Relaxed structures from a DFT study of one V atom on free-standing monolayer 1H-TaS2 with two S vacancies, one in each face and as close as they can be

They can include metastable forms and reference structures, such as a clean host or a free molecule. Learned potentials proposed many of the starting structures, and made any amorphous part.

A slab (S30Ta16V), relaxed in rev-vdW-DF2:
47
Lattice="13.3021 0 0 -6.6511 11.52 0 0 0 17" pbc="T T F"
S 3.331 5.73 6.742
S 9.97 5.734 6.742
S -3.354 11.493 6.734
S 3.347 11.485 6.732
S 6.649 -0.001 6.767
S 1.629 2.799 6.777
S 4.976 2.85 6.786
S 8.314 2.843 6.777
S 11.664 2.809 6.781
S -0.001 5.724 6.78
S 6.638 5.765 6.764
S -1.66 8.607 6.786
S 1.655 8.606 6.79
S 5.048 8.663 6.759
S 8.254 8.657 6.765
Ta 1.561 0.852 8.242
Ta 11.733 0.861 8.234
Ta 4.966 0.906 8.329
Ta 8.345 0.91 8.328
Ta 0.006 3.817 8.349
Ta 3.328 3.852 8.317
Ta 6.659 3.864 8.332
Ta 9.946 3.851 8.314
Ta -1.685 6.665 8.334
Ta 1.689 6.662 8.337
Ta 4.962 6.693 8.331
Ta 8.322 6.667 8.328
Ta -3.367 9.59 8.315
Ta -0.005 9.61 8.34
Ta 3.369 9.584 8.316
Ta 6.652 9.692 8.298
S 6.651 0.001 9.909
S 1.658 2.786 9.948
S 4.972 2.845 9.871
S 8.319 2.84 9.878
S 11.631 2.797 9.935
S -0.002 5.724 9.906
S 3.338 5.728 9.92
S 9.963 5.73 9.914
S 6.64 5.773 9.9
S -1.678 8.615 9.877
S 1.673 8.617 9.876
S 5.051 8.686 9.871
S 8.252 8.678 9.862
S -3.455 11.497 9.875
S 3.454 11.495 9.876
V -0.018 1.239 10.268

A slab (S30Ta16V, net moment 3 μB), relaxed in rev-vdW-DF2:
47
Lattice="13.3021 0 0 -6.6511 11.52 0 0 0 17" pbc="T T F"
S -4.914 8.58 6.845
S 6.648 0.019 6.94
S 3.325 5.746 6.94
S 9.967 5.744 6.94
S 4.907 8.58 6.856
S 3.156 0.006 6.96
S 10.14 0.009 6.961
S -1.629 2.825 6.975
S 1.628 2.829 6.974
S 4.943 2.85 6.977
S 8.351 2.851 6.983
S -0.003 5.781 6.993
S 6.65 5.761 6.975
S -1.668 8.655 6.994
S 1.668 8.652 6.99
Ta 6.649 10.116 7.35
Ta 4.993 0.925 8.523
Ta 8.307 0.916 8.527
Ta 1.497 0.964 8.536
Ta 11.804 0.96 8.544
Ta -0.002 3.833 8.543
Ta 6.647 3.788 8.52
Ta 3.306 3.869 8.531
Ta 10.003 3.858 8.531
Ta -1.712 6.704 8.537
Ta 1.701 6.706 8.538
Ta 4.958 6.687 8.524
Ta 8.347 6.701 8.522
Ta -3.383 9.615 8.523
Ta 3.376 9.626 8.525
Ta 0.007 9.65 8.533
V 6.651 10.02 9.734
S 3.183 0.005 10.078
S 6.645 0.029 10.113
S 10.111 0.009 10.083
S 1.633 2.834 10.098
S 4.952 2.849 10.072
S 11.665 2.833 10.101
S 8.34 2.853 10.069
S 3.339 5.748 10.122
S 9.952 5.748 10.12
S -0.004 5.788 10.084
S 6.65 5.757 10.068
S 4.956 8.597 10.146
S -1.676 8.659 10.071
S 1.674 8.656 10.077
S -4.961 8.595 10.155

A slab (S30Ta16V, net moment 2 μB), relaxed in rev-vdW-DF2:
47
Lattice="13.3021 0 0 -6.6511 11.52 0 0 0 17" pbc="T T F"
S 4.454 8.989 6.271
S 10.043 0.203 7.126
S 6.638 0.022 7.241
S 1.555 8.516 7.191
S 3.314 0.016 7.319
S -1.657 2.911 7.273
S 8.296 2.949 7.341
S -0.037 5.743 7.33
S -1.718 8.628 7.323
S 1.656 2.829 7.363
S 4.997 2.889 7.384
S 9.875 5.822 7.377
S 8.164 8.747 7.44
S 3.369 5.723 7.519
S 6.589 5.914 7.471
V 5.884 8.187 7.622
Ta 3.349 9.64 8.446
Ta 11.682 0.995 8.738
Ta 8.325 0.928 8.785
Ta 0.003 9.637 8.792
Ta 1.751 0.938 8.911
Ta 5.02 0.936 8.892
Ta -0.014 3.814 8.897
Ta 9.985 3.88 8.895
Ta -1.7 6.711 8.904
Ta 1.614 6.657 8.898
Ta -3.307 9.646 8.933
Ta 3.344 3.747 9.004
Ta 6.634 3.82 8.966
Ta 8.337 6.751 9.048
Ta 6.939 9.921 9.209
Ta 4.996 6.32 9.359
S 5.009 8.642 9.881
S 1.794 8.688 10.245
S 3.457 11.453 10.225
S 11.657 2.74 10.409
S 8.37 2.798 10.417
S -1.598 8.66 10.429
S 0.086 11.488 10.404
S 3.359 0.019 10.505
S 1.584 2.765 10.505
S 5.031 2.785 10.525
S -3.306 5.74 10.525
S -0.04 5.743 10.47
S -4.934 8.703 10.644
S 3.12 5.632 10.662
S 6.792 5.645 10.729

A slab (S30Ta16V), relaxed in rev-vdW-DF2:
47
Lattice="13.3021 0 0 -6.6511 11.52 0 0 0 17" pbc="T T F"
S -1.651 3.093 6.756
S -4.795 8.545 6.756
S 6.67 0.015 6.93
S 8.286 2.864 6.918
S -3.297 5.775 6.874
S -0.005 5.78 6.904
S 3.342 5.772 6.93
S 6.623 5.75 6.918
S -1.649 8.632 6.905
S 1.575 8.592 6.895
S 3.19 0.002 6.962
S 1.592 2.761 6.966
S 4.938 2.854 6.969
S 5.049 8.826 6.979
S 3.518 11.483 6.979
Ta 1.485 0.857 8.499
Ta 4.973 0.904 8.499
Ta 8.326 0.984 8.499
Ta 11.324 1.611 8.501
Ta 6.657 3.847 8.499
Ta 0.031 3.922 8.5
Ta 3.266 3.864 8.499
Ta 9.858 3.958 8.5
Ta 8.362 6.559 8.499
Ta -1.658 6.732 8.499
Ta 1.636 6.652 8.499
Ta 5.008 6.72 8.499
Ta 7.056 9.001 8.499
Ta 3.1 9.475 8.499
Ta -3.247 9.591 8.499
Ta -0.071 9.621 8.499
V 5.37 10.777 8.499
S 3.19 0.002 10.036
S 1.592 2.761 10.033
S 4.938 2.854 10.03
S 5.05 8.826 10.019
S 3.519 11.482 10.02
S 6.67 0.015 10.068
S 8.286 2.864 10.081
S -3.297 5.776 10.125
S -0.005 5.78 10.095
S 3.342 5.772 10.069
S 6.623 5.751 10.081
S -1.65 8.633 10.093
S 1.575 8.592 10.104
S -1.651 3.094 10.244
S -4.796 8.546 10.242

A slab (S30Ta16V, net moment 2 μB), relaxed in rev-vdW-DF2:
47
Lattice="13.3021 0 0 -6.6511 11.52 0 0 0 17" pbc="T T F"
S -3.549 11.487 6.815
S 0.016 11.515 6.843
S 3.618 11.465 6.823
S 1.616 2.84 6.897
S 4.949 2.831 6.881
S 8.34 2.83 6.881
S -1.624 2.852 6.934
S 6.645 5.726 6.894
S -0.012 5.772 6.909
S 3.361 5.755 6.909
S 9.929 5.766 6.901
S -1.723 8.645 6.882
S 1.728 8.632 6.902
S 8.179 8.655 6.931
S 5.062 8.604 6.958
Ta 6.562 10.546 7.013
Ta 4.929 0.893 8.384
Ta 8.403 0.887 8.393
Ta 1.555 0.996 8.449
Ta 6.644 3.82 8.428
Ta -3.414 9.606 8.448
Ta 0.004 9.586 8.397
Ta 11.718 1.025 8.522
Ta 0.017 3.841 8.498
Ta 3.306 3.843 8.458
Ta 9.961 3.843 8.459
Ta 5.031 6.628 8.541
Ta -1.704 6.702 8.455
Ta 1.686 6.671 8.468
Ta 8.256 6.653 8.521
Ta 3.401 9.604 8.483
V 6.633 9.088 8.863
S 6.658 0.017 9.923
S 3.205 0.001 9.975
S 1.646 2.825 10.048
S 4.972 2.787 9.96
S 8.309 2.789 9.961
S 9.967 5.728 10.045
S -0.02 5.793 10.031
S 1.662 8.65 9.985
S -1.678 8.67 9.972
S 3.429 11.518 10.02
S 11.638 2.877 10.069
S 6.657 5.64 10.091
S 3.317 5.702 10.063
S 4.889 8.541 10.185
S -4.9 8.577 10.167

A slab (S30Ta16V, net moment 2 μB), relaxed in rev-vdW-DF2:
47
Lattice="13.3021 0 0 -6.6511 11.52 0 0 0 17" pbc="T T F"
V 6.636 7.816 6.657
S 6.633 5.621 7.021
S -4.748 8.788 6.966
S 4.717 8.788 6.973
S 6.637 0.029 7.13
S 1.632 2.798 7.12
S 11.638 2.795 7.117
S -3.312 5.745 7.063
S 3.279 5.746 7.067
S -0.015 5.763 7.123
S -1.616 8.679 7.144
S 1.585 8.679 7.144
S 3.277 0.081 7.151
S 9.994 0.081 7.154
S 4.944 2.855 7.152
S 8.324 2.856 7.154
Ta 4.928 6.729 8.603
Ta 8.342 6.729 8.6
Ta 6.636 9.543 8.589
Ta 1.572 0.921 8.668
Ta 11.696 0.925 8.673
Ta 5.032 0.952 8.732
Ta 8.24 0.951 8.733
Ta -0.022 3.816 8.662
Ta 6.633 3.814 8.701
Ta 3.298 3.868 8.675
Ta 9.972 3.865 8.675
Ta -1.711 6.731 8.668
Ta 1.671 6.736 8.67
Ta -3.301 9.657 8.691
Ta -0.015 9.662 8.74
Ta 3.272 9.66 8.695
S 1.632 2.806 10.22
S 11.636 2.805 10.225
S -0.016 5.752 10.212
S 3.327 5.785 10.227
S 6.634 5.823 10.153
S 9.94 5.783 10.226
S 5.02 8.706 10.175
S 8.25 8.703 10.172
S 3.218 0.047 10.252
S 6.635 0.032 10.343
S 10.051 0.047 10.257
S 4.941 2.913 10.257
S 8.326 2.916 10.255
S -1.686 8.639 10.267
S 1.652 8.64 10.27
